Relaxed structures: AgNb0.75Sb0.25O3/Ca0.5Pb0.5SnO3 on SrTiO3(001)

Each layer is strained to the substrate's lattice, and an alloy is one ordered cell. In a superlattice, the layers' middles were held while the interfaces relaxed.

Bulk AgNb0.75Sb0.25O3, strained in its (001) plane, started from a⁻a⁻c⁺ tilts (AgNb0.75Sb0.25O3), relaxed in r2SCAN:
{"group": "P-1", "cell": {"a": 5.524, "b": 5.524, "c": 7.86, "alpha": 90.04, "beta": 90.07, "gamma": 90.0}, "sites": [["Ag", "2i", 0.0083, 0.4979, 0.2486], ["Ag", "2i", 0.4885, 0.0026, 0.7505], ["Nb", "1a", 0, 0, 0], ["Nb", "1b", 0, 0, 0.5], ["Nb", "1e", 0.5, 0.5, 0], ["O", "2i", 0.0067, 0.9434, 0.7498], ["O", "2i", 0.2157, 0.2853, 0.9705], ["O", "2i", 0.2165, 0.2853, 0.5325], ["O", "2i", 0.2847, 0.7839, 0.4699], ["O", "2i", 0.285, 0.7853, 0.0275], ["O", "2i", 0.4869, 0.4387, 0.2509], ["Sb", "1h", 0.5, 0.5, 0.5]]}

A superlattice of the two layers (11 Ag, 7 Ca, 8 Nb, 72 O, 6 Pb, 3 Sb and 13 Sn atoms), relaxed in r2SCAN:
120
Lattice="5.524 0 0 0 5.524 0 -0.0067 0.36 48.4194" pbc="T T T"
Nb 0 0.014 0.025
Sn 2.765 2.785 0.006
O 3.906 1.073 0.144
O 4.463 3.873 0.169
Ag 2.746 0.026 1.945
O 0.329 0.041 1.952
O 2.343 2.816 2.003
Ag 5.512 2.777 1.964
O 4.323 1.633 3.684
O 3.954 4.396 3.686
Nb 0.001 0.065 3.946
Sb 2.758 2.83 3.924
O 1.566 1.265 4.193
O 1.196 4.033 4.199
Ag 2.775 0.099 5.907
O 5.2 0.099 5.896
Ag 5.517 2.848 5.898
O 3.101 2.858 5.889
O 1.183 1.707 7.641
O 1.576 4.468 7.641
Nb 5.522 0.131 7.861
Nb 2.76 2.893 7.861
O 3.943 1.318 8.082
O 4.336 4.078 8.082
O 0.307 0.169 9.828
Ag 2.739 0.164 9.815
Ag -0.001 2.936 9.823
O 2.42 2.929 9.833
O 3.939 4.53 11.548
O 4.33 1.773 11.55
Nb 5.52 0.196 11.792
Sb 2.758 2.958 11.792
O 1.578 1.386 12.036
O 1.187 4.143 12.033
Ag 2.778 0.228 13.769
O 5.21 0.224 13.755
O 3.097 2.988 13.751
Ag 5.518 2.981 13.761
O 1.178 1.843 15.522
O 1.566 4.599 15.486
Nb 5.519 0.266 15.736
Nb 2.755 3.033 15.717
O 4.321 4.218 15.938
O 3.941 1.463 15.957
O 0.304 0.257 17.697
Ag 2.726 0.315 17.664
Ag -0.001 3.089 17.687
O 2.397 3.11 17.709
O 4.335 1.929 19.363
O 3.891 4.733 19.469
Nb 5.508 0.357 19.687
Sb 2.759 3.121 19.656
O 1.602 1.527 19.92
O 1.239 4.354 20
O 5.131 0.374 21.589
O 3.172 3.022 21.582
Ca 2.772 0.488 21.733
Ag 5.517 3.176 21.687
O 1.133 1.992 23.287
O 1.719 4.833 23.375
Sn 0.018 0.359 23.671
Sn 2.755 3.121 23.65
O 3.806 1.412 23.939
O 4.357 4.295 24.003
O 0.466 0.345 25.728
Pb 5.507 3 25.709
O 2.406 3.284 25.724
Ca 2.813 5.66 25.697
O 3.815 1.413 27.429
O 4.409 4.236 27.488
Sn -0.001 0.357 27.79
Sn 2.761 3.112 27.787
O 1.113 1.996 28.086
O 1.703 4.812 28.142
O 5.06 0.384 29.857
Ca 2.721 0.558 29.854
O 3.103 2.922 29.857
Pb 0.014 3.25 29.856
O 1.113 1.998 31.64
O 1.698 4.82 31.571
Sn 5.517 0.36 31.927
Sn 2.755 3.122 31.927
O 4.398 4.246 32.214
O 3.813 1.424 32.282
O 0.454 0.33 33.988
Pb 5.501 2.991 33.988
O 2.409 3.32 33.988
Ca 2.79 5.681 33.988
O 3.813 1.424 35.694
O 4.398 4.246 35.763
Sn 5.517 0.36 36.05
Sn 2.755 3.122 36.05
O 1.113 1.998 36.337
O 1.698 4.82 36.405
O 5.056 0.39 38.111
Ca 2.72 0.563 38.111
O 3.102 2.923 38.111
Pb 0.01 3.253 38.111
O 1.701 4.821 39.821
O 1.113 1.999 39.894
Sn 5.517 0.36 40.172
Sn 2.758 3.123 40.173
O 3.812 1.423 40.531
O 4.403 4.243 40.455
O 0.448 0.321 42.233
Pb 5.509 2.993 42.236
O 2.422 3.322 42.237
Ca 2.785 5.688 42.239
O 3.814 1.411 43.963
O 4.42 4.228 44.039
Sn 0.003 0.357 44.296
Sn 2.76 3.12 44.3
O 1.119 1.993 44.566
O 1.709 4.821 44.647
Ca 2.737 0.566 46.362
O 3.1 2.942 46.353
Pb 0.006 3.265 46.36
O 5.108 5.866 46.378
O 1.601 4.752 47.994
O 1.189 1.87 48.088
